Relaxed point defects in SiC (P63mc)

Each is one defect in a periodic cell, named by the atoms that it adds and removes. Nearby atoms may have rearranged, and its site needn't be the most stable one. Unless it was free, the lattice is the bulk crystal's, which may come from another functional.

One interstitial H atom (C54HSi54, charge +1), loosely relaxed in r2SCAN:
109
Lattice="9.2355 0 0 4.6177 7.9982 0 0 0 15.1058" pbc="T T T"
Si 1.548 2.664 0.019
Si 4.619 2.659 0.001
Si 7.693 2.661 0.012
Si 3.079 5.325 -0.001
Si 6.157 5.323 0.002
Si 9.236 5.326 0.002
Si 4.618 7.982 0.017
Si 7.697 7.99 0.002
Si 10.774 7.989 0.001
C 3.083 1.771 0.628
C 6.159 1.771 0.625
C 9.239 1.772 0.624
C 4.62 4.438 0.623
C 7.699 4.439 0.625
C 10.777 4.441 0.627
C 6.161 7.103 0.627
C 9.238 7.105 0.626
C 12.315 7.103 0.626
Si 3.083 1.777 2.518
Si 6.16 1.777 2.517
Si 9.239 1.777 2.519
Si 4.621 4.443 2.514
Si 7.699 4.444 2.517
Si 10.779 4.445 2.517
Si 6.161 7.108 2.518
Si 9.239 7.109 2.517
Si 12.317 7.108 2.517
C 1.545 0.89 3.138
C 4.623 0.891 3.139
C 7.702 0.89 3.138
C 3.085 3.557 3.139
C 6.162 3.557 3.138
C 9.242 3.557 3.138
C 4.623 6.222 3.138
C 7.701 6.223 3.138
C 10.78 6.223 3.137
Si 1.543 0.895 5.024
Si 4.62 0.896 5.025
Si 7.701 0.894 5.024
Si 3.084 3.56 5.025
Si 6.162 3.561 5.025
Si 9.241 3.561 5.024
Si 4.623 6.225 5.025
Si 7.699 6.228 5.025
Si 10.779 6.227 5.022
C 6.161 0.008 5.646
C 7.705 2.674 5.649
C 3.085 5.341 5.649
C 9.242 5.344 5.647
C 0.008 0.008 5.65
C 3.081 0.012 5.657
C 1.547 2.674 5.652
C 4.626 2.674 5.65
C 6.165 5.34 5.65
Si 3.076 0.008 7.547
Si 6.147 0.002 7.528
Si 4.619 2.673 7.538
Si 7.694 2.677 7.533
Si 10.78 2.678 7.537
Si 6.158 5.337 7.538
Si 9.236 5.349 7.53
Si 12.316 5.337 7.538
Si 4.617 7.996 7.534
C 1.52 0.902 8.194
C 4.613 0.895 8.177
C 7.691 0.888 8.154
C 3.079 3.559 8.176
C 6.157 3.558 8.174
C 9.236 3.566 8.16
C 4.617 6.222 8.176
C 7.692 6.227 8.178
C 10.773 6.226 8.174
Si 7.636 0.823 10.002
Si 9.258 3.63 10.016
Si 1.557 0.867 10.066
Si 4.605 0.885 10.061
Si 3.08 3.558 10.058
Si 6.152 3.555 10.053
Si 4.615 6.21 10.058
Si 7.692 6.227 10.061
Si 10.767 6.223 10.057
C 3.056 1.78 10.7
C 6.154 1.766 10.687
C 9.191 1.813 10.695
C 4.617 4.436 10.692
C 7.697 4.44 10.691
C 10.781 4.449 10.692
C 6.141 7.11 10.7
C 9.228 7.108 10.694
C 12.311 7.096 10.69
H 8.301 2.244 11.21
Si 3.087 1.767 12.592
Si 6.151 1.758 12.591
Si 4.619 4.434 12.583
Si 7.7 4.445 12.59
Si 10.775 4.445 12.587
Si 6.163 7.094 12.592
Si 9.233 7.102 12.586
Si 12.308 7.099 12.586
Si 9.279 1.751 12.713
C 1.556 2.664 13.221
C 4.62 2.655 13.206
C 7.703 2.65 13.209
C 3.078 5.322 13.204
C 6.155 5.317 13.208
C 9.234 5.323 13.208
C 4.619 7.972 13.218
C 7.692 7.987 13.209
C 10.772 7.984 13.208

One interstitial H atom (C114HSi114, charge -1), relaxed in r2SCAN:
229
Lattice="10.7747 7.9982 0 -1.5392 13.3303 0 3.0785 0 15.1058" pbc="T T T"
Si 3.077 5.334 -0.001
Si 1.541 7.997 -0.001
Si 4.615 7.997 -0.001
Si 4.619 13.328 0
Si 7.697 13.333 -0.001
Si 3.076 15.994 -0.002
Si 6.153 15.995 0
Si 9.234 15.998 -0.001
Si 10.774 7.997 0.075
C -0.001 1.824 0.594
C 4.616 4.443 0.627
C 1.542 4.45 0.626
C 0 7.111 0.628
C 3.078 7.109 0.628
C 6.148 7.109 0.626
C 9.194 7.085 0.594
C 1.544 9.769 0.626
C 4.619 9.774 0.627
C 7.696 9.774 0.627
C 0.041 12.418 0.594
C 3.086 12.441 0.626
C 6.16 12.442 0.627
C 9.232 12.449 0.626
C 1.538 15.108 0.627
C 4.616 15.105 0.628
C 7.693 15.109 0.628
C 6.151 17.767 0.626
C 9.236 17.774 0.627
H 10.774 7.998 1.883
Si 1.531 4.433 2.515
Si 4.616 4.446 2.516
Si 0.003 7.108 2.517
Si 3.079 7.109 2.516
Si 6.169 7.108 2.515
Si 9.296 7.144 2.488
Si 10.773 9.705 2.489
Si 1.534 9.787 2.516
Si 4.615 9.772 2.516
Si 7.688 9.78 2.522
Si 3.067 12.439 2.516
Si 6.155 12.443 2.516
Si 9.242 12.432 2.516
Si -0.061 12.476 2.489
Si 1.546 15.111 2.522
Si 4.62 15.108 2.516
Si 7.695 15.106 2.516
Si 6.16 17.783 2.516
Si 9.235 17.763 2.522
C 3.081 3.56 3.142
C 1.541 6.216 3.141
C 4.621 6.223 3.141
C 7.712 6.228 3.134
C 0.003 8.88 3.142
C 3.074 8.888 3.141
C 6.15 8.886 3.142
C 10.774 11.535 3.134
C 1.524 11.562 3.134
C 4.616 11.551 3.141
C 7.691 11.559 3.142
C 3.086 14.219 3.141
C 6.157 14.219 3.142
C 9.237 14.217 3.141
C 4.617 16.887 3.141
C 7.692 16.877 3.142
C 1.578 0.911 3.172
C 9.195 8.909 3.173
C 9.236 19.504 3.172
Si 1.546 0.892 5.033
Si 3.076 3.554 5.028
Si 1.538 6.219 5.028
Si 4.618 6.22 5.027
Si 7.7 6.222 5.015
Si 0.001 8.887 5.028
Si 3.077 8.887 5.028
Si 6.156 8.884 5.028
Si 9.225 8.89 5.033
Si 10.773 11.547 5.016
Si 1.534 11.554 5.016
Si 4.616 11.551 5.027
Si 7.697 11.553 5.028
Si 3.078 14.216 5.028
Si 6.157 14.218 5.029
Si 9.236 14.218 5.027
Si 4.616 16.885 5.027
Si 7.694 16.885 5.028
Si 9.235 19.54 5.033
C 1.537 2.669 5.662
C 4.617 2.664 5.656
C 3.078 5.332 5.657
C 6.158 5.332 5.654
C 1.54 7.996 5.657
C 4.616 7.997 5.656
C 7.691 7.993 5.662
C 10.774 7.997 5.654
C 0.004 10.661 5.662
C 3.076 10.665 5.654
C 6.157 10.663 5.656
C 9.234 10.667 5.662
C 1.542 13.327 5.661
C 4.619 13.328 5.656
C 7.696 13.331 5.657
C 10.774 13.327 5.654
C 6.155 15.995 5.656
C 9.235 15.995 5.656
C 7.692 18.659 5.663
Si 1.539 2.669 7.549
Si 4.619 2.666 7.549
Si 3.08 5.332 7.549
Si 6.159 5.333 7.545
Si 1.54 7.997 7.548
Si 4.618 7.998 7.548
Si 7.695 7.997 7.548
Si 10.775 7.998 7.544
Si 3.078 10.665 7.546
Si 6.158 10.664 7.549
Si 9.236 10.667 7.548
Si 1.542 13.329 7.548
Si 4.619 13.33 7.549
Si 7.698 13.33 7.548
Si 10.776 13.329 7.545
Si 6.158 15.997 7.548
Si 9.236 15.997 7.548
Si 7.696 18.662 7.549
Si 10.778 18.661 7.549
C 3.079 3.555 8.183
C 6.158 3.556 8.18
C 1.54 6.22 8.181
C 4.619 6.221 8.181
C 7.696 6.221 8.184
C 3.079 8.887 8.18
C 6.156 8.887 8.183
C 9.234 8.887 8.18
C 12.315 8.887 8.18
C 1.54 11.553 8.184
C 4.617 11.553 8.181
C 7.696 11.554 8.183
C 10.775 11.554 8.184
C 3.08 14.219 8.182
C 6.158 14.219 8.181
C 9.237 14.219 8.181
C 7.697 16.884 8.183
C 10.775 16.884 8.182
C 9.236 19.551 8.182
Si 3.08 3.553 10.071
Si 6.159 3.555 10.068
Si 1.54 6.22 10.068
Si 4.619 6.221 10.068
Si 7.697 6.221 10.068
Si 3.078 8.886 10.068
Si 6.156 8.888 10.069
Si 9.236 8.888 10.066
Si 12.315 8.887 10.068
Si 1.54 11.554 10.07
Si 4.616 11.554 10.07
Si 7.696 11.554 10.069
Si 10.775 11.553 10.068
Si 3.079 14.219 10.07
Si 6.158 14.22 10.068
Si 9.236 14.219 10.069
Si 7.698 16.885 10.069
Si 10.776 16.884 10.068
Si 9.238 19.553 10.069
C 3.078 1.776 10.696
C 4.619 4.444 10.693
C 7.698 4.444 10.696
C 3.079 7.109 10.695
C 6.157 7.11 10.696
C 9.235 7.11 10.693
C 1.539 9.774 10.693
C 4.617 9.775 10.694
C 7.696 9.776 10.696
C 10.773 9.777 10.692
C 3.078 12.442 10.698
C 6.157 12.442 10.694
C 9.235 12.442 10.697
C 12.314 12.442 10.694
C 4.62 15.109 10.692
C 7.697 15.108 10.697
C 10.775 15.107 10.697
C 9.236 17.774 10.694
C 10.776 20.44 10.697
Si 3.079 1.767 12.594
Si 4.62 4.442 12.583
Si 7.698 4.445 12.585
Si 3.08 7.109 12.586
Si 6.157 7.111 12.585
Si 9.238 7.113 12.582
Si 1.541 9.775 12.581
Si 4.615 9.777 12.583
Si 7.695 9.777 12.586
Si 10.774 9.776 12.58
Si 3.07 12.449 12.595
Si 6.156 12.445 12.583
Si 9.236 12.443 12.586
Si 12.315 12.439 12.583
Si 4.62 15.11 12.581
Si 7.698 15.108 12.586
Si 10.776 15.107 12.586
Si 9.239 17.775 12.583
Si 10.785 20.446 12.594
C 4.623 2.669 13.2
C 3.08 5.331 13.207
C 6.158 5.334 13.208
C 9.238 5.334 13.206
C 4.618 7.999 13.208
C 7.696 7.999 13.208
C 10.771 8.003 13.201
C 3.078 10.661 13.202
C 6.155 10.666 13.207
C 9.235 10.666 13.208
C 12.309 10.666 13.201
C 1.539 13.331 13.228
C 4.622 13.336 13.201
C 7.697 13.331 13.209
C 10.775 13.331 13.209
C 6.159 15.998 13.208
C 9.237 15.997 13.209
C 12.315 15.995 13.208
C 10.777 18.658 13.201
Si 4.616 2.675 15.095
Si 3.078 5.334 15.104
Si 9.234 5.331 15.103
Si 10.766 7.992 15.096
Si 3.086 10.66 15.097
Si 6.157 10.664 15.104
Si 9.238 10.663 15.104
Si 12.313 10.674 15.096
Si 4.625 13.325 15.096
Si 10.766 18.657 15.096

One interstitial Li atom (C114LiSi114, charge +1), relaxed in r2SCAN:
229
Lattice="10.7747 7.9982 0 -1.5392 13.3303 0 3.0785 0 15.1058" pbc="T T T"
C -0.002 1.777 0.63
C 1.536 4.443 0.628
C 4.619 4.444 0.628
C -0.002 7.108 0.628
C 3.077 7.106 0.628
C 6.155 7.108 0.629
C 9.231 7.11 0.628
C 1.538 9.773 0.629
C 4.616 9.771 0.627
C 7.692 9.776 0.629
C -0.008 12.437 0.61
C 3.084 12.436 0.61
C 6.157 12.441 0.628
C 9.234 12.442 0.628
C 1.538 15.114 0.61
C 4.617 15.107 0.629
C 7.696 15.106 0.628
C 6.158 17.774 0.629
C 9.234 17.771 0.628
Si 1.53 4.453 2.512
Si 4.625 4.453 2.512
Si -0.003 7.108 2.513
Si 3.076 7.105 2.514
Si 6.156 7.108 2.515
Si 9.22 7.11 2.513
Si 1.538 9.762 2.512
Si 4.621 9.761 2.512
Si 7.692 9.776 2.514
Si 10.763 9.781 2.513
Si -0.063 12.405 2.468
Si 3.138 12.405 2.467
Si 6.168 12.441 2.512
Si 9.234 12.442 2.514
Si 4.627 15.113 2.513
Si 7.696 15.106 2.514
Si 1.538 15.177 2.467
Si 6.159 17.774 2.514
Si 9.228 17.761 2.512
C 1.533 0.891 3.144
C 3.078 3.575 3.144
C 1.535 6.222 3.144
C 4.618 6.222 3.143
C 7.692 6.22 3.144
C -0.002 8.886 3.145
C 3.077 8.884 3.144
C 6.157 8.883 3.143
C 9.233 8.886 3.145
C 1.538 11.546 3.144
C 4.634 11.54 3.144
C 7.698 11.553 3.144
C 10.774 11.552 3.145
C 3.082 14.22 3.145
C 6.156 14.216 3.145
C 9.234 14.218 3.144
C 4.618 16.885 3.145
C 7.694 16.88 3.144
C 9.215 19.54 3.145
Li 1.54 13.332 3.774
Si 3.077 3.562 5.035
Si 1.537 6.218 5.031
Si 4.62 6.218 5.031
Si 7.694 6.222 5.032
Si 3.081 8.87 5.033
Si 6.153 8.883 5.031
Si 9.219 8.889 5.033
Si 4.622 11.547 5.035
Si 7.694 11.552 5.032
Si 10.763 11.563 5.033
Si 6.17 14.22 5.034
Si 9.234 14.217 5.032
Si 4.627 16.894 5.033
Si 7.696 16.883 5.032
Si 10.768 16.869 5.033
Si 9.226 19.545 5.036
Si 1.476 0.922 5.087
Si 1.537 11.481 5.086
Si 3.138 14.252 5.087
C 1.532 2.683 5.667
C 4.623 2.683 5.668
C 3.078 5.332 5.657
C 6.159 5.333 5.657
C 1.537 7.994 5.657
C 4.617 7.992 5.657
C 7.69 7.998 5.657
C 10.753 7.993 5.668
C -0.015 10.648 5.668
C 3.089 10.647 5.668
C 6.156 10.661 5.657
C 9.232 10.664 5.658
C 1.538 13.329 5.665
C 4.635 13.324 5.668
C 7.699 13.328 5.658
C 10.772 13.333 5.658
C 6.157 15.995 5.658
C 9.231 15.992 5.658
C 7.692 18.661 5.657
Si 1.538 2.674 7.565
Si 4.619 2.674 7.566
Si 3.079 5.335 7.553
Si 6.158 5.333 7.552
Si 1.539 7.997 7.554
Si 4.619 7.996 7.552
Si 7.695 7.997 7.552
Si 10.766 7.995 7.565
Si 3.085 10.658 7.565
Si 6.16 10.662 7.554
Si 9.236 10.664 7.554
Si 1.539 13.33 7.567
Si 4.626 13.326 7.566
Si 7.699 13.329 7.553
Si 10.774 13.333 7.553
Si 6.157 15.995 7.554
Si 9.233 15.994 7.553
Si 7.693 18.66 7.554
Si 10.768 18.656 7.566
C 3.078 3.558 8.185
C 6.158 3.556 8.185
C 1.539 6.221 8.182
C 4.618 6.22 8.181
C 7.695 6.221 8.181
C 3.079 8.884 8.184
C 6.156 8.886 8.181
C 9.233 8.887 8.184
C 12.312 8.887 8.18
C 1.539 11.551 8.181
C 4.62 11.55 8.186
C 7.697 11.552 8.182
C 10.773 11.555 8.184
C 3.079 14.219 8.181
C 6.159 14.218 8.185
C 9.235 14.219 8.182
C 7.694 16.884 8.181
C 10.773 16.882 8.184
C 9.232 19.549 8.186
Si 3.078 3.557 10.074
Si 6.158 3.556 10.073
Si 1.539 6.221 10.071
Si 4.618 6.221 10.069
Si 7.695 6.22 10.07
Si 3.078 8.884 10.072
Si 6.157 8.886 10.069
Si 9.234 8.886 10.072
Si 12.312 8.887 10.074
Si 1.538 11.551 10.075
Si 4.619 11.551 10.075
Si 7.697 11.552 10.071
Si 10.773 11.554 10.072
Si 3.079 14.219 10.075
Si 6.159 14.218 10.073
Si 9.235 14.218 10.07
Si 7.695 16.885 10.07
Si 10.773 16.883 10.072
Si 9.233 19.549 10.075
C 3.077 1.778 10.695
C 4.618 4.444 10.696
C 7.696 4.444 10.696
C 3.078 7.108 10.696
C 6.156 7.109 10.695
C 9.234 7.109 10.696
C 1.538 9.774 10.695
C 4.618 9.773 10.695
C 7.695 9.775 10.696
C 10.773 9.776 10.696
C 3.079 12.441 10.697
C 6.157 12.441 10.698
C 9.234 12.441 10.696
C 12.313 12.442 10.696
C 4.618 15.107 10.697
C 7.697 15.108 10.695
C 10.774 15.106 10.696
C 9.234 17.772 10.697
C 10.773 20.439 10.696
Si 3.076 1.779 12.581
Si 4.617 4.446 12.582
Si 7.698 4.446 12.582
Si 3.078 7.109 12.582
Si 6.157 7.108 12.582
Si 9.235 7.109 12.583
Si 1.538 9.774 12.582
Si 4.618 9.772 12.58
Si 7.697 9.773 12.582
Si 10.773 9.776 12.583
Si 3.077 12.441 12.584
Si 6.159 12.44 12.583
Si 9.237 12.441 12.581
Si 12.313 12.442 12.583
Si 4.618 15.11 12.583
Si 7.699 15.109 12.58
Si 10.775 15.107 12.582
Si 9.236 17.774 12.584
Si 10.772 20.44 12.583
C 4.615 2.668 13.205
C 3.078 5.332 13.208
C 6.157 5.331 13.209
C 9.237 5.333 13.209
C 4.618 7.997 13.209
C 7.695 7.997 13.208
C 10.773 7.999 13.209
C 3.079 10.662 13.205
C 6.157 10.661 13.206
C 9.234 10.665 13.208
C 12.313 10.665 13.209
C 1.537 13.332 13.206
C 4.618 13.33 13.21
C 7.698 13.332 13.205
C 10.774 13.331 13.208
C 6.16 15.998 13.205
C 9.236 15.997 13.209
C 12.314 15.996 13.207
C 10.775 18.663 13.209
Si 4.608 2.671 15.091
Si 3.075 5.332 15.099
Si 6.156 5.33 15.099
Si 9.237 5.333 15.1
Si 4.616 7.992 15.099
Si 7.694 7.993 15.099
Si 10.77 7.999 15.1
Si 13.841 8.001 15.093
Si 3.075 10.653 15.092
Si 6.157 10.652 15.091
Si 9.232 10.664 15.099
Si 12.308 10.665 15.1
Si 4.616 13.329 15.096
Si 7.704 13.334 15.091
Si 10.774 13.33 15.099
Si 6.164 16.002 15.091
Si 9.238 15.998 15.1
Si 12.313 15.993 15.098
Si 10.774 18.663 15.1

One interstitial Li atom (C114LiSi114, atomic moments summing to 0.2 μB), relaxed in r2SCAN:
229
Lattice="10.7747 7.9982 0 -1.5392 13.3303 0 3.0785 0 15.1058" pbc="T T T"
C -0.003 1.785 0.626
C 1.536 4.451 0.625
C 4.62 4.451 0.625
C -0.002 7.115 0.625
C 3.077 7.112 0.625
C 6.155 7.116 0.626
C 9.231 7.118 0.626
C 1.538 9.779 0.627
C 4.617 9.778 0.625
C 7.692 9.783 0.626
C -0.008 12.444 0.608
C 3.085 12.443 0.607
C 6.158 12.449 0.625
C 9.234 12.45 0.625
C 1.539 15.122 0.606
C 4.618 15.115 0.626
C 7.696 15.114 0.625
C 6.158 17.781 0.626
C 9.234 17.778 0.626
Si 1.528 4.456 2.51
Si 4.623 4.457 2.51
Si -0.004 7.112 2.511
Si 3.074 7.109 2.511
Si 6.154 7.113 2.512
Si 9.218 7.116 2.511
Si 1.536 9.766 2.511
Si 4.619 9.765 2.51
Si 7.69 9.781 2.512
Si 10.761 9.786 2.51
Si -0.064 12.41 2.466
Si 3.136 12.408 2.465
Si 6.166 12.446 2.51
Si 9.232 12.447 2.511
Si 4.625 15.117 2.509
Si 7.695 15.111 2.511
Si 1.536 15.184 2.464
Si 6.158 17.778 2.512
Si 9.228 17.765 2.511
C 1.53 0.896 3.141
C 3.076 3.581 3.14
C 1.533 6.226 3.14
C 4.615 6.226 3.139
C 7.689 6.224 3.14
C -0.004 8.889 3.142
C 3.075 8.886 3.141
C 6.155 8.886 3.14
C 9.23 8.892 3.141
C 1.536 11.549 3.141
C 4.633 11.543 3.14
C 7.696 11.557 3.14
C 10.771 11.558 3.141
C 3.079 14.224 3.141
C 6.154 14.221 3.141
C 9.232 14.222 3.14
C 4.616 16.889 3.14
C 7.692 16.884 3.141
C 9.212 19.544 3.141
Li 1.537 13.334 3.767
Si 3.072 3.563 5.027
Si 1.532 6.22 5.024
Si 4.615 6.22 5.024
Si 7.689 6.224 5.025
Si 3.076 8.873 5.025
Si 6.147 8.885 5.024
Si 9.214 8.891 5.026
Si 4.617 11.549 5.028
Si 7.688 11.554 5.025
Si 10.759 11.565 5.026
Si 6.164 14.221 5.026
Si 9.229 14.219 5.025
Si 4.621 16.896 5.025
Si 7.691 16.886 5.025
Si 10.764 16.873 5.027
Si 9.222 19.548 5.029
Si 1.471 0.924 5.078
Si 1.532 11.482 5.078
Si 3.133 14.254 5.079
C 1.526 2.685 5.664
C 4.617 2.684 5.664
C 3.072 5.333 5.654
C 6.154 5.334 5.653
C 1.532 7.996 5.654
C 4.611 7.993 5.653
C 7.684 8 5.653
C 10.747 7.995 5.665
C -0.021 10.65 5.666
C 3.084 10.649 5.665
C 6.149 10.662 5.654
C 9.226 10.666 5.654
C 1.531 13.33 5.661
C 4.629 13.325 5.665
C 7.693 13.329 5.654
C 10.767 13.334 5.654
C 6.152 15.996 5.654
C 9.226 15.993 5.654
C 7.688 18.663 5.654
Si 3.077 5.34 7.548
Si 6.156 5.337 7.546
Si 1.537 8.002 7.548
Si 4.616 8.001 7.546
Si 7.692 8.002 7.547
Si 6.158 10.666 7.548
Si 9.233 10.669 7.548
Si 7.696 13.333 7.547
Si 10.772 13.337 7.547
Si 6.155 16 7.548
Si 9.232 15.998 7.548
Si 7.691 18.664 7.548
Si 1.535 2.679 7.56
Si 4.618 2.678 7.56
Si 10.765 8 7.56
Si 3.082 10.662 7.56
Si 1.537 13.334 7.561
Si 4.624 13.331 7.56
Si 10.766 18.66 7.561
C 3.077 3.563 8.182
C 6.158 3.561 8.182
C 1.537 6.226 8.179
C 4.617 6.225 8.178
C 7.694 6.226 8.179
C 3.077 8.888 8.182
C 6.154 8.89 8.179
C 9.231 8.892 8.182
C 12.311 8.892 8.178
C 1.537 11.556 8.179
C 4.619 11.555 8.184
C 7.695 11.557 8.179
C 10.771 11.56 8.181
C 3.078 14.224 8.179
C 6.158 14.223 8.183
C 9.233 14.223 8.179
C 7.694 16.888 8.179
C 10.771 16.886 8.182
C 9.23 19.553 8.183
Si 3.08 3.564 10.071
Si 6.16 3.563 10.07
Si 1.541 6.228 10.068
Si 4.62 6.228 10.066
Si 7.697 6.227 10.067
Si 3.08 8.891 10.07
Si 6.159 8.892 10.067
Si 9.235 8.894 10.07
Si 12.314 8.895 10.072
Si 1.54 11.558 10.073
Si 4.621 11.558 10.072
Si 7.698 11.559 10.068
Si 10.775 11.561 10.069
Si 3.081 14.226 10.073
Si 6.161 14.226 10.07
Si 9.237 14.226 10.067
Si 7.698 16.891 10.067
Si 10.775 16.89 10.07
Si 9.235 19.556 10.072
C 3.08 1.785 10.693
C 4.62 4.451 10.694
C 7.699 4.451 10.694
C 3.081 7.115 10.694
C 6.159 7.116 10.693
C 9.236 7.116 10.694
C 1.54 9.781 10.694
C 4.62 9.781 10.694
C 7.697 9.782 10.694
C 10.775 9.784 10.694
C 3.081 12.448 10.696
C 6.16 12.448 10.696
C 9.237 12.449 10.694
C 12.315 12.449 10.694
C 4.621 15.115 10.695
C 7.699 15.115 10.694
C 10.776 15.113 10.694
C 9.236 17.779 10.695
C 10.775 20.446 10.694
Si 3.081 1.789 12.582
Si 4.622 4.455 12.581
Si 7.704 4.455 12.581
Si 3.083 7.118 12.582
Si 6.163 7.117 12.582
Si 9.24 7.119 12.583
Si 1.543 9.784 12.583
Si 4.623 9.781 12.581
Si 7.702 9.783 12.581
Si 10.778 9.786 12.583
Si 6.164 12.45 12.583
Si 3.082 12.451 12.585
Si 9.242 12.451 12.581
Si 12.318 12.452 12.583
Si 4.624 15.119 12.583
Si 7.704 15.119 12.58
Si 10.78 15.117 12.582
Si 9.241 17.784 12.583
Si 10.777 20.45 12.583
C 4.622 2.677 13.205
C 3.084 5.342 13.206
C 6.163 5.34 13.206
C 9.242 5.343 13.207
C 4.624 8.006 13.207
C 7.701 8.007 13.206
C 10.779 8.01 13.207
C 3.085 10.672 13.204
C 6.163 10.671 13.204
C 9.239 10.675 13.207
C 12.318 10.676 13.207
C 1.543 13.342 13.206
C 4.624 13.34 13.208
C 7.704 13.342 13.204
C 10.78 13.341 13.206
C 6.166 16.008 13.204
C 9.242 16.007 13.207
C 12.32 16.006 13.205
C 10.781 18.674 13.208
Si 4.609 2.679 15.094
Si 3.076 5.34 15.1
Si 6.157 5.337 15.1
Si 9.239 5.341 15.101
Si 4.618 7.999 15.101
Si 7.695 8.001 15.1
Si 10.771 8.007 15.102
Si 13.843 8.01 15.095
Si 3.077 10.66 15.094
Si 6.158 10.659 15.093
Si 9.233 10.671 15.101
Si 12.309 10.674 15.102
Si 4.618 13.337 15.098
Si 7.706 13.342 15.093
Si 10.776 13.339 15.099
Si 6.166 16.01 15.093
Si 9.239 16.006 15.101
Si 12.315 16.001 15.099
Si 10.776 18.671 15.102

One interstitial Mg atom (C54MgSi54, charge +2), loosely relaxed in r2SCAN:
109
Lattice="9.2355 0 0 4.6177 7.9982 0 0 0 15.1058" pbc="T T T"
Si 4.614 2.664 -0.001
Si 7.691 2.661 0
Si 10.768 2.663 -0.001
Si 13.846 7.995 -0.001
C 3.076 1.777 0.627
C 6.155 1.777 0.627
C 9.231 1.777 0.626
C 4.615 4.443 0.625
C 7.693 4.443 0.627
C 10.77 4.443 0.624
C 6.154 7.107 0.624
C 9.232 7.107 0.624
C 12.311 7.109 0.63
Si 3.079 1.78 2.499
Si 6.167 1.784 2.498
Si 9.227 1.785 2.498
Si 7.696 4.445 2.504
Si 4.627 4.452 2.497
Si 10.766 4.452 2.496
Si 6.157 7.102 2.497
Si 9.236 7.101 2.496
Si 12.315 7.113 2.508
C 1.539 0.891 3.118
C 4.625 0.889 3.118
C 7.699 0.895 3.142
C 3.081 3.566 3.117
C 6.16 3.559 3.143
C 9.238 3.56 3.143
C 4.622 6.225 3.141
C 7.699 6.224 3.142
C 10.776 6.224 3.141
Si 4.702 0.847 4.956
Si 1.469 0.851 4.957
Si 7.703 0.899 5.019
Si 6.179 3.571 5.018
Si 9.222 3.572 5.017
Si 3.082 3.655 4.955
Si 4.627 6.227 5.018
Si 7.701 6.205 5.015
Si 10.779 6.227 5.017
C 6.184 -0.001 5.656
C 9.228 0 5.655
C 4.646 2.687 5.666
C 7.704 2.677 5.669
C 10.759 2.693 5.663
C 6.166 5.341 5.668
C 9.245 5.342 5.668
C 12.323 5.364 5.656
C 7.707 7.975 5.662
Mg 3.082 1.782 6.568
Si 6.174 0.002 7.548
Si 9.232 0.003 7.547
Si 12.321 5.351 7.549
Si 7.701 2.668 7.56
Si 6.157 5.34 7.559
Si 9.247 5.341 7.558
Si 4.763 2.753 7.674
Si 10.639 2.757 7.672
Si 7.704 7.842 7.671
C 1.551 0.899 8.179
C 4.613 0.898 8.179
C 7.701 0.898 8.187
C 3.081 3.549 8.178
C 6.22 3.594 8.241
C 9.177 3.597 8.241
C 4.625 6.225 8.185
C 7.7 6.154 8.238
C 10.775 6.224 8.185
Si 1.542 0.891 10.104
Si 4.615 0.891 10.104
Si 7.696 0.888 10.087
Si 3.078 3.555 10.104
Si 6.17 3.563 10.136
Si 9.22 3.564 10.136
Si 4.615 6.223 10.086
Si 7.695 6.205 10.133
Si 10.777 6.223 10.087
C 3.076 1.778 10.707
C 6.155 1.775 10.705
C 9.232 1.776 10.704
C 4.616 4.444 10.703
C 7.693 4.443 10.747
C 10.771 4.444 10.703
C 6.153 7.107 10.703
C 9.233 7.107 10.702
C 12.311 7.109 10.699
Si 3.073 1.775 12.605
Si 6.153 1.772 12.604
Si 9.229 1.772 12.604
Si 4.61 4.442 12.603
Si 7.69 4.439 12.625
Si 10.771 4.442 12.602
Si 6.149 7.108 12.602
Si 9.232 7.106 12.602
Si 12.308 7.106 12.595
C 4.61 2.66 13.214
C 7.688 2.658 13.219
C 10.765 2.661 13.214
C 6.146 5.328 13.217
C 9.228 5.327 13.217
C 12.305 5.327 13.213
C 7.688 7.991 13.212
C 10.766 7.991 13.214
C 13.843 7.991 13.214
Si 6.15 5.33 15.103
Si 9.231 5.33 15.103
Si 12.309 5.331 15.104
Si 7.691 7.995 15.103
Si 10.771 7.995 15.104
